Relaxed structures: BN on MoS2

In the stack, the two sheets are strained by up to about 3% to share a cell.

The stack (B12Mo7N12S14), relaxed in r2SCAN+rVV10:
45
Lattice="8.5323 0 0 4.2662 7.3892 0 0 0 20.4875" pbc="T T F"
S 3.658 0.704 7.017
S 9.142 1.759 7.016
S 6.093 2.815 7.018
S 3.048 3.869 7.017
S 8.532 4.926 7.016
S 5.483 5.982 7.017
S 10.971 7.039 7.017
Mo 0 0.001 8.557
Mo 5.485 1.055 8.559
Mo 2.438 2.11 8.557
Mo 7.923 3.166 8.557
Mo 4.875 4.223 8.558
Mo 10.361 5.278 8.556
Mo 7.312 6.334 8.556
S 3.656 0.701 10.099
S 9.144 1.758 10.099
S 6.094 2.816 10.098
S 3.045 3.87 10.098
S 8.533 4.927 10.095
S 5.482 5.984 10.099
S 10.973 7.037 10.098
B 0.31 0.17 13.475
N 1.732 0.17 13.472
B 4.576 0.171 13.489
N 5.997 0.17 13.494
B 2.444 1.402 13.481
N 3.865 1.403 13.499
B 6.708 1.402 13.498
N 8.13 1.401 13.486
N 1.732 2.634 13.479
B 4.577 2.633 13.504
N 5.998 2.633 13.516
B 8.842 2.633 13.481
B 2.444 3.865 13.481
N 3.866 3.865 13.496
B 6.709 3.864 13.495
N 8.131 3.864 13.485
B 4.577 5.096 13.485
N 5.999 5.095 13.488
B 8.842 5.096 13.476
N 10.264 5.096 13.474
N 3.865 6.327 13.477
B 6.709 6.327 13.477
N 8.131 6.328 13.479
B 10.975 6.328 13.479
